Relaxed structures: C2/c BiVO4(010) on I-42d CuBS2(101)

2 cells of BiVO4(010) on 2 of CuBS2(101), with [001] along [010]; the film is strained by +0.6% and −2.7% in the plane and +1.5% along its normal. The learned potential PET-MAD placed the film on the substrate, for up to three pairs of terminations. DFT then relaxed up to 6 Å on each side of the interface, with the rest of the substrate held and the rest of the film rigid, and the same atoms of each slab alone.

The interface (20 B, 16 Bi, 20 Cu, 64 O, 40 S and 16 V atoms), relaxed in r2SCAN+rVV10:
176
Lattice="4.9743 0 0 0 10.2938 0 0 0 57.6" pbc="T T F"
S 1.211 3.147 6.502
S 3.699 8.294 6.502
S 3.466 1.064 7.131
S 0.979 6.211 7.131
B 0.268 4.503 7.319
B 2.755 9.65 7.319
B 2.464 2.561 7.807
B 4.951 7.708 7.807
S 3.653 4.152 8.149
S 1.166 9.299 8.149
Cu 4.912 0.728 8.877
Cu 2.424 5.875 8.877
S 1.515 2.241 9.465
S 4.003 7.388 9.465
Cu 0.007 3.855 9.959
Cu 2.494 9.002 9.959
S 3.728 0.425 10.772
S 1.241 5.572 10.772
B 2.484 1.873 11.091
B 4.971 7.02 11.091
S 3.468 3.468 11.626
S 0.981 8.615 11.626
B 2.487 5.055 12.171
B 0 10.202 12.171
S 1.244 1.368 12.485
S 3.731 6.515 12.485
Cu 0 3.083 13.259
Cu 2.487 8.229 13.259
S 1.507 4.67 13.804
S 3.994 9.817 13.804
Cu 2.487 1.11 14.348
Cu 0 6.257 14.348
S 3.731 2.824 15.123
S 1.244 7.971 15.123
B 2.487 4.284 15.437
B 0 9.431 15.437
S 0.981 0.725 15.981
S 3.468 5.872 15.981
B 0 2.312 16.525
B 2.487 7.459 16.525
S 1.244 3.772 16.84
S 3.731 8.919 16.84
Cu 2.487 0.339 17.614
Cu 0 5.486 17.614
S 3.994 1.927 18.159
S 1.507 7.073 18.159
Cu 2.487 3.514 18.703
Cu 0 8.661 18.703
S 1.244 0.081 19.477
S 3.731 5.228 19.477
B 0 1.541 19.792
B 2.487 6.688 19.792
S 0.981 3.128 20.336
S 3.468 8.275 20.336
B 0 4.716 20.88
B 2.487 9.863 20.88
S 3.731 1.029 21.195
S 1.244 6.176 21.195
Cu 2.487 2.743 21.969
Cu 0 7.89 21.969
S 3.991 4.334 22.522
S 1.504 9.474 22.506
Cu 4.962 0.744 23.046
Cu 2.439 5.89 23.098
S 1.231 2.459 23.8
S 3.712 7.616 23.806
B 2.48 9.076 24.143
B 0.004 3.92 24.152
S 3.493 0.342 24.683
S 0.949 5.508 24.756
B 2.448 1.906 25.197
B 4.898 7.135 25.257
S 3.692 3.393 25.538
S 1.212 8.589 25.538
Cu 2.666 5.29 26.113
Cu 4.924 0.046 26.411
S 1.698 1.431 26.864
S 4.127 6.741 26.95
Cu 0.048 2.823 27.113
Cu 2.602 8.317 27.31
O 3.927 9.812 28.148
O 1.329 8.739 28.862
O 0.527 3.254 28.965
O 3.163 4.719 28.994
V 4.82 9.35 29.483
Bi 2.019 1.752 29.821
Bi 2.207 6.803 29.779
V 4.435 4.195 29.941
O 0.25 0.543 30.392
O 3.956 8.122 30.392
O 0.317 5.556 30.605
O 3.686 3.023 31.007
O 2.749 0.336 31.698
O 1.284 2.909 31.654
O 1.47 8.043 31.669
O 2.827 5.517 31.762
Bi 4.567 1.583 32.647
V 2.15 4.141 32.572
V 2.145 9.313 32.623
Bi 4.668 6.728 32.653
O 0.872 4.847 33.505
O 3.416 8.599 33.534
O 3.322 3.406 33.601
O 0.881 9.966 33.568
O 3.405 0.848 34.601
O 0.861 2.28 34.607
O 3.405 5.995 34.601
O 0.861 7.427 34.607
V 2.134 1.562 35.542
Bi 4.622 4.137 35.523
V 2.134 6.709 35.542
Bi 4.622 9.284 35.523
O 1.442 0.31 36.472
O 2.833 2.802 36.482
O 1.442 5.457 36.472
O 2.833 7.949 36.482
O 3.928 0.315 37.584
O 0.347 2.803 37.58
O 3.928 5.462 37.584
O 0.347 7.95 37.58
V 4.619 1.562 38.518
Bi 2.131 4.132 38.536
V 4.619 6.709 38.518
Bi 2.131 9.279 38.536
O 0.914 0.847 39.456
O 3.345 2.281 39.452
O 0.914 5.994 39.456
O 3.345 7.428 39.452
O 0.918 3.421 40.469
O 3.348 4.853 40.475
O 0.918 8.568 40.469
O 3.348 10 40.475
Bi 2.135 1.563 41.391
V 4.621 4.136 41.41
Bi 2.135 6.71 41.391
V 4.621 9.283 41.41
O 0.346 0.228 42.349
O 3.929 2.884 42.34
O 0.346 5.375 42.349
O 3.929 8.03 42.34
O 2.834 0.23 43.448
O 2.834 5.377 43.448
O 1.441 2.889 43.452
O 1.441 8.036 43.452
Bi 4.618 1.559 44.404
V 2.132 4.136 44.386
Bi 4.618 6.705 44.404
V 2.132 9.283 44.386
O 3.401 3.42 45.324
O 0.858 4.854 45.32
O 3.401 8.567 45.324
O 0.858 10.001 45.32
O 3.359 0.87 46.389
O 0.906 2.254 46.389
O 3.359 6.017 46.389
O 0.906 7.401 46.389
Bi 4.626 4.134 47.318
Bi 4.626 9.281 47.318
V 2.132 1.561 47.351
V 2.132 6.708 47.351
O 1.407 0.259 48.246
O 2.872 2.857 48.25
O 1.407 5.406 48.246
O 2.872 8.004 48.25
O 3.827 0.229 49.237
O 0.456 2.87 49.222
O 3.827 5.376 49.237
O 0.456 8.017 49.222
V 4.62 1.561 50.127
Bi 2.141 4.118 50.111
V 4.62 6.708 50.127
Bi 2.141 9.264 50.111
O 0.775 0.818 51.085
O 3.472 2.335 51.06
O 0.775 5.965 51.085
O 3.472 7.482 51.06

The strained slab of C2/c BiVO4(010) alone (16 Bi, 64 O and 16 V atoms), relaxed in r2SCAN+rVV10:
96
Lattice="4.9743 0 0 0 10.2938 0 0 0 35.84" pbc="T T F"
O 3.441 4.766 6.783
O 3.441 9.906 6.781
O 0.754 3.283 6.881
O 0.758 8.434 6.88
Bi 2.068 1.682 7.797
V 4.581 4.149 7.778
Bi 2.071 6.829 7.796
V 4.582 9.296 7.777
O 0.377 0.415 8.576
O 0.38 5.559 8.578
O 3.763 2.919 8.771
O 3.767 8.06 8.768
O 1.357 2.852 9.636
O 1.358 8.002 9.636
O 2.812 0.317 9.685
O 2.813 5.467 9.687
Bi 4.592 1.574 10.586
V 2.133 4.135 10.553
Bi 4.593 6.72 10.586
V 2.133 9.282 10.555
O 3.345 3.426 11.53
O 0.889 4.801 11.502
O 3.345 8.572 11.53
O 0.888 9.949 11.503
O 3.39 0.831 12.587
O 0.847 2.263 12.593
O 3.39 5.978 12.587
O 0.847 7.41 12.593
V 2.119 1.546 13.527
Bi 4.608 4.12 13.508
V 2.119 6.693 13.527
Bi 4.608 9.267 13.508
O 1.427 0.294 14.457
O 2.819 2.785 14.467
O 1.427 5.441 14.457
O 2.819 7.932 14.467
O 3.913 0.299 15.57
O 0.332 2.787 15.565
O 3.913 5.446 15.57
O 0.332 7.934 15.565
V 4.605 1.546 16.504
Bi 2.116 4.116 16.521
V 4.605 6.693 16.504
Bi 2.116 9.263 16.521
O 0.899 0.83 17.442
O 3.33 2.264 17.437
O 0.899 5.977 17.442
O 3.33 7.411 17.437
O 0.903 3.405 18.454
O 3.334 4.837 18.461
O 0.903 8.552 18.454
O 3.334 9.984 18.461
Bi 2.12 1.547 19.376
V 4.607 4.119 19.395
Bi 2.12 6.694 19.376
V 4.607 9.266 19.395
O 0.332 0.212 20.335
O 3.914 2.867 20.325
O 0.332 5.359 20.335
O 3.914 8.014 20.325
O 2.819 0.213 21.433
O 1.426 2.872 21.438
O 2.819 5.36 21.433
O 1.426 8.019 21.438
Bi 4.603 1.542 22.389
V 2.118 4.119 22.372
Bi 4.603 6.689 22.389
V 2.118 9.266 22.372
O 3.387 3.404 23.309
O 0.843 4.838 23.305
O 3.387 8.551 23.309
O 0.843 9.985 23.305
O 3.344 0.854 24.374
O 0.891 2.238 24.375
O 3.344 6.001 24.374
O 0.891 7.385 24.375
V 2.118 1.545 25.336
Bi 4.611 4.118 25.304
V 2.118 6.692 25.336
Bi 4.611 9.265 25.304
O 1.393 0.243 26.232
O 2.857 2.841 26.235
O 1.393 5.39 26.232
O 2.857 7.988 26.235
O 3.812 0.213 27.223
O 0.442 2.854 27.208
O 3.812 5.36 27.223
O 0.442 8.001 27.208
V 4.605 1.544 28.112
Bi 2.126 4.101 28.096
V 4.605 6.691 28.112
Bi 2.126 9.248 28.096
O 3.458 2.318 29.045
O 3.458 7.465 29.045
O 0.761 0.801 29.07
O 0.761 5.948 29.07

The interface (20 B, 16 Bi, 20 Cu, 64 O, 40 S and 16 V atoms), relaxed in r2SCAN+rVV10:
176
Lattice="4.9743 0 0 0 10.2938 0 0 0 60.48" pbc="T T F"
S 1.211 3.147 7.803
S 3.699 8.294 7.803
S 3.466 1.064 8.433
S 0.979 6.211 8.433
B 0.268 4.503 8.62
B 2.755 9.65 8.62
B 2.464 2.561 9.108
B 4.951 7.708 9.108
S 3.653 4.152 9.45
S 1.166 9.299 9.45
Cu 4.912 0.728 10.178
Cu 2.424 5.875 10.178
S 1.515 2.241 10.766
S 4.003 7.388 10.766
Cu 0.007 3.855 11.26
Cu 2.494 9.002 11.26
S 3.728 0.425 12.073
S 1.241 5.572 12.073
B 2.484 1.873 12.392
B 4.971 7.02 12.392
S 3.468 3.468 12.927
S 0.981 8.615 12.927
B 2.487 5.055 13.472
B 0 10.202 13.472
S 1.244 1.368 13.786
S 3.731 6.515 13.786
Cu 0 3.083 14.56
Cu 2.487 8.229 14.56
S 1.507 4.67 15.105
S 3.994 9.817 15.105
Cu 2.487 1.11 15.649
Cu 0 6.257 15.649
S 3.731 2.824 16.424
S 1.244 7.971 16.424
B 2.487 4.284 16.738
B 0 9.431 16.738
S 0.981 0.725 17.282
S 3.468 5.872 17.282
B 0 2.312 17.827
B 2.487 7.459 17.827
S 1.244 3.772 18.141
S 3.731 8.919 18.141
Cu 2.487 0.339 18.915
Cu 0 5.486 18.915
S 3.994 1.927 19.46
S 1.507 7.073 19.46
Cu 2.487 3.514 20.004
Cu 0 8.661 20.004
S 1.244 0.081 20.779
S 3.731 5.228 20.779
B 0 1.541 21.093
B 2.487 6.688 21.093
S 0.981 3.128 21.637
S 3.468 8.275 21.637
B 0 4.716 22.182
B 2.487 9.863 22.182
S 3.731 1.029 22.496
S 1.244 6.176 22.496
Cu 2.487 2.743 23.27
Cu 0 7.89 23.27
S 3.996 4.32 23.826
S 1.503 9.482 23.817
Cu 4.929 0.745 24.392
Cu 2.479 5.888 24.363
S 1.229 2.461 25.113
S 3.734 7.625 25.087
B 2.498 9.074 25.439
B 0.007 3.905 25.466
S 3.432 0.366 26.043
S 0.994 5.491 25.991
B 4.942 7.089 26.499
B 2.4 1.976 26.559
S 1.248 8.551 26.833
S 3.714 3.392 26.882
Cu 0.133 0.105 27.42
Cu 2.719 5.348 27.352
S 4.273 6.699 28.187
S 1.609 1.547 28.254
Cu 2.607 8.091 28.469
Cu 4.722 2.553 28.743
O 3.563 2.912 30.271
O 3.053 8.382 30.332
O 4.809 0.189 30.446
O 4.875 5.266 30.564
Bi 1.574 1.47 31.332
V 4.048 9.286 31.349
V 4.116 4.04 31.397
Bi 1.561 6.6 31.395
O 0.342 8.341 32.146
O 2.745 4.777 32.231
O 0.396 3.188 32.308
O 2.849 10.082 32.374
O 0.417 0.688 33.224
O 2.838 2.263 33.235
O 0.401 5.865 33.226
O 2.818 7.361 33.206
V 4.088 1.448 34.133
V 4.086 6.616 34.147
Bi 1.61 4.014 34.155
Bi 1.62 9.214 34.158
O 3.394 0.206 35.081
O 4.772 2.664 35.093
O 3.421 5.351 35.063
O 4.75 7.862 35.079
O 0.907 0.21 36.222
O 2.3 2.698 36.218
O 0.907 5.357 36.222
O 2.3 7.845 36.218
V 1.599 1.457 37.156
Bi 4.084 4.027 37.174
V 1.599 6.604 37.156
Bi 4.084 9.174 37.174
O 2.868 0.742 38.094
O 0.324 2.176 38.089
O 2.868 5.889 38.094
O 0.324 7.323 38.089
O 2.871 3.316 39.107
O 0.328 4.748 39.113
O 2.871 8.463 39.107
O 0.328 9.895 39.113
Bi 4.089 1.458 40.028
V 1.6 4.031 40.047
Bi 4.089 6.605 40.028
V 1.6 9.178 40.047
O 2.3 0.123 40.987
O 0.908 2.779 40.978
O 2.3 5.27 40.987
O 0.908 7.926 40.978
O 4.787 0.125 42.085
O 3.394 2.784 42.09
O 4.787 5.272 42.085
O 3.394 7.931 42.09
Bi 1.597 1.454 43.041
V 4.086 4.031 43.024
Bi 1.597 6.601 43.041
V 4.086 9.178 43.024
O 0.381 3.315 43.962
O 2.811 4.749 43.957
O 0.381 8.462 43.962
O 2.811 9.896 43.957
O 0.384 0.743 44.975
O 2.815 2.175 44.981
O 0.384 5.89 44.975
O 2.815 7.322 44.981
V 4.088 1.457 45.915
Bi 1.602 4.032 45.896
V 4.088 6.604 45.915
Bi 1.602 9.179 45.896
O 3.395 0.205 46.845
O 3.395 5.352 46.845
O 4.787 2.697 46.855
O 4.787 7.844 46.855
O 0.935 0.212 47.987
O 2.272 2.699 47.986
O 0.935 5.359 47.987
O 2.272 7.846 47.986
V 1.599 1.458 48.921
Bi 4.086 4.03 48.944
V 1.599 6.605 48.921
Bi 4.086 9.177 48.944
O 2.876 0.699 49.844
O 0.319 2.22 49.842
O 2.876 5.846 49.844
O 0.319 7.366 49.842
O 2.893 3.209 50.798
O 0.306 4.858 50.801
O 2.893 8.356 50.798
O 0.306 10.005 50.801
Bi 4.087 1.461 51.674
V 1.598 4.031 51.714
Bi 4.087 6.608 51.674
V 1.598 9.178 51.714
O 0.858 2.873 52.65
O 0.858 8.02 52.65
O 2.332 0.03 52.662
O 2.332 5.177 52.662

The strained slab of C2/c BiVO4(010) alone (16 Bi, 64 O and 16 V atoms), relaxed in r2SCAN+rVV10:
96
Lattice="4.9743 0 0 0 10.2938 0 0 0 35.84" pbc="T T F"
O 4.808 0.047 6.791
O 3.339 2.883 6.828
O 4.809 5.193 6.791
O 3.339 8.03 6.829
V 4.117 4.042 7.747
V 4.117 9.189 7.747
Bi 1.67 1.485 7.79
Bi 1.669 6.632 7.79
O 0.471 3.227 8.63
O 0.471 8.374 8.63
O 2.856 4.876 8.695
O 2.856 10.023 8.696
O 0.443 0.715 9.628
O 2.848 2.233 9.605
O 0.443 5.861 9.628
O 2.848 7.38 9.605
V 4.121 1.458 10.536
Bi 1.638 4.043 10.517
V 4.121 6.604 10.537
Bi 1.637 9.19 10.517
O 3.445 0.219 11.474
O 4.782 2.703 11.47
O 3.446 5.366 11.474
O 4.782 7.849 11.47
O 0.933 0.216 12.618
O 2.326 2.704 12.613
O 0.933 5.363 12.618
O 2.326 7.851 12.613
V 1.625 1.463 13.552
Bi 4.11 4.033 13.569
V 1.625 6.61 13.552
Bi 4.11 9.18 13.569
O 2.894 0.748 14.49
O 0.35 2.182 14.485
O 2.894 5.895 14.49
O 0.35 7.329 14.485
O 2.897 3.322 15.503
O 0.354 4.754 15.509
O 2.897 8.469 15.503
O 0.354 9.901 15.509
Bi 4.115 1.464 16.424
V 1.627 4.037 16.443
Bi 4.115 6.611 16.424
V 1.627 9.184 16.443
O 2.326 0.129 17.383
O 0.934 2.785 17.373
O 2.326 5.276 17.383
O 0.934 7.932 17.373
O 4.814 0.131 18.481
O 3.42 2.79 18.486
O 4.814 5.278 18.481
O 3.42 7.937 18.486
Bi 1.623 1.46 19.437
V 4.112 4.037 19.42
Bi 1.623 6.607 19.437
V 4.112 9.184 19.42
O 0.407 3.321 20.358
O 2.837 4.755 20.353
O 0.407 8.468 20.358
O 2.837 9.902 20.353
O 0.41 0.749 21.371
O 2.841 2.181 21.377
O 0.41 5.896 21.371
O 2.841 7.328 21.377
V 4.114 1.463 22.311
Bi 1.628 4.038 22.292
V 4.114 6.61 22.311
Bi 1.628 9.185 22.292
O 3.421 0.211 23.241
O 3.421 5.358 23.241
O 4.813 2.703 23.251
O 4.813 7.85 23.251
O 0.961 0.218 24.383
O 2.298 2.705 24.382
O 0.961 5.365 24.383
O 2.298 7.852 24.382
V 1.625 1.464 25.317
Bi 4.112 4.036 25.34
V 1.625 6.611 25.317
Bi 4.112 9.183 25.34
O 2.903 0.705 26.24
O 0.345 2.226 26.238
O 2.903 5.852 26.24
O 0.345 7.372 26.238
O 2.919 3.216 27.194
O 0.332 4.864 27.197
O 2.919 8.363 27.194
O 0.332 10.011 27.197
Bi 4.114 1.468 28.07
V 1.624 4.037 28.11
Bi 4.114 6.614 28.07
V 1.624 9.184 28.11
O 0.884 2.879 29.046
O 0.884 8.026 29.046
O 2.358 0.036 29.058
O 2.358 5.183 29.058

The interface (20 B, 16 Bi, 20 Cu, 64 O, 40 S and 16 V atoms), relaxed in r2SCAN+rVV10:
176
Lattice="4.9743 0 0 0 10.2938 0 0 0 60.48" pbc="T T F"
S 4.327 5.088 7.85
S 1.839 10.235 7.85
Cu 2.574 3.954 8.001
Cu 0.087 9.101 8.001
Cu 0.241 1.209 8.822
Cu 2.728 6.356 8.822
S 1.191 3.138 9.37
S 3.678 8.284 9.37
B 4.929 4.648 9.616
B 2.442 9.795 9.616
S 3.47 1.075 10.187
S 0.982 6.222 10.187
B 2.497 2.661 10.748
B 0.01 7.808 10.748
S 3.721 4.126 11.058
S 1.234 9.273 11.058
Cu 4.962 0.695 11.83
Cu 2.475 5.842 11.83
S 1.515 2.265 12.374
S 4.002 7.412 12.374
Cu 0 3.853 12.918
Cu 2.487 9 12.918
S 3.731 0.42 13.692
S 1.244 5.567 13.692
B 2.487 1.881 14.006
B 0 7.027 14.006
S 3.468 3.468 14.551
S 0.981 8.615 14.551
B 2.487 5.055 15.095
B 0 10.202 15.095
S 1.244 1.368 15.409
S 3.731 6.515 15.409
Cu 0 3.083 16.184
Cu 2.487 8.229 16.184
S 1.507 4.67 16.728
S 3.994 9.817 16.728
Cu 2.487 1.11 17.273
Cu 0 6.257 17.273
S 3.731 2.824 18.047
S 1.244 7.971 18.047
B 2.487 4.284 18.361
B 0 9.431 18.361
S 0.981 0.725 18.906
S 3.468 5.872 18.906
B 0 2.312 19.45
B 2.487 7.459 19.45
S 1.244 3.772 19.764
S 3.731 8.919 19.764
Cu 2.487 0.339 20.539
Cu 0 5.486 20.539
S 3.994 1.927 21.083
S 1.507 7.073 21.083
Cu 2.487 3.514 21.628
Cu 0 8.661 21.628
S 1.244 0.081 22.402
S 3.731 5.228 22.402
B 0 1.541 22.716
B 2.487 6.688 22.716
S 0.981 3.128 23.261
S 3.468 8.275 23.261
B 4.968 4.729 23.812
B 2.482 9.859 23.806
S 3.723 1.031 24.116
S 1.25 6.175 24.135
Cu 2.474 2.746 24.945
Cu 0.001 7.886 24.907
S 3.985 4.372 25.429
S 1.52 9.468 25.43
Cu 4.963 0.717 25.964
Cu 2.439 5.934 26.052
S 1.148 2.449 26.732
S 3.745 7.631 26.763
B 4.961 4.058 27.088
B 2.534 9.127 27.068
B 2.738 2.082 27.534
S 3.508 0.4 27.66
S 1.013 5.504 27.74
B 0.027 7.155 28.211
S 3.656 3.461 28.359
S 1.273 8.669 28.435
O 4.442 7.021 29.498
O 2.868 0.394 30.523
O 0.261 1.78 30.467
O 2.184 5.912 30.559
V 3.664 6.526 30.967
Bi 1.514 9.192 31.238
Bi 1.34 3.902 31.299
V 3.991 1.3 31.436
O 4.538 5.318 31.815
O 3.318 7.992 31.886
O 3.175 2.734 32.092
O 4.764 0.149 32.503
O 2.205 0.039 33.223
O 0.681 2.631 33.229
O 1.999 5.084 33.195
O 0.771 7.701 33.236
V 1.358 1.277 34.088
V 1.375 6.407 34.15
Bi 3.932 9.006 34.145
Bi 3.807 3.84 34.182
O 2.631 2.012 35.022
O 0.174 0.552 35.11
O 0.11 5.722 35.087
O 2.66 7.069 35.061
O 0.11 3.124 36.122
O 2.654 4.556 36.115
O 0.11 8.271 36.122
O 2.654 9.703 36.115
Bi 3.872 1.267 37.037
Bi 3.872 6.414 37.037
V 1.383 3.841 37.056
V 1.383 8.988 37.056
O 2.083 2.602 37.996
O 0.691 5.093 37.986
O 2.083 7.749 37.996
O 0.691 10.24 37.986
O 4.57 2.601 39.094
O 3.177 5.088 39.098
O 4.57 7.747 39.094
O 3.177 10.235 39.098
V 3.869 3.841 40.033
V 3.869 8.988 40.033
Bi 1.38 1.272 40.05
Bi 1.38 6.418 40.05
O 2.594 3.123 40.966
O 0.164 4.557 40.97
O 2.594 8.27 40.966
O 0.164 9.704 40.97
O 2.598 0.55 41.989
O 0.167 1.983 41.983
O 2.598 5.697 41.989
O 0.167 7.13 41.983
V 3.871 1.268 42.924
Bi 1.385 3.84 42.905
V 3.871 6.415 42.924
Bi 1.385 8.987 42.905
O 4.57 0.029 43.864
O 3.178 2.52 43.854
O 4.57 5.176 43.864
O 3.178 7.667 43.854
O 2.083 0.027 44.962
O 0.69 2.515 44.966
O 2.083 5.174 44.962
O 0.69 7.662 44.966
V 1.381 1.268 45.9
Bi 3.867 3.845 45.918
V 1.381 6.415 45.9
Bi 3.867 8.992 45.918
O 0.107 0.549 46.834
O 2.651 1.983 46.838
O 0.107 5.696 46.834
O 2.651 7.13 46.838
O 0.155 3.15 47.904
O 2.608 4.533 47.903
O 0.155 8.296 47.904
O 2.608 9.68 47.903
Bi 3.875 1.269 48.833
Bi 3.875 6.416 48.833
V 1.381 3.842 48.865
V 1.381 8.989 48.865
O 2.121 2.546 49.764
O 0.656 5.144 49.761
O 2.121 7.693 49.764
O 0.656 10.291 49.761
O 4.68 2.533 50.737
O 4.68 7.68 50.737
O 3.076 0.028 50.751
O 3.076 5.175 50.751
Bi 1.39 1.286 51.625
V 3.869 3.843 51.641
Bi 1.39 6.433 51.625
V 3.869 8.99 51.641
O 2.722 3.069 52.574
O 0.025 4.586 52.599
O 2.722 8.216 52.574
O 0.025 9.733 52.599
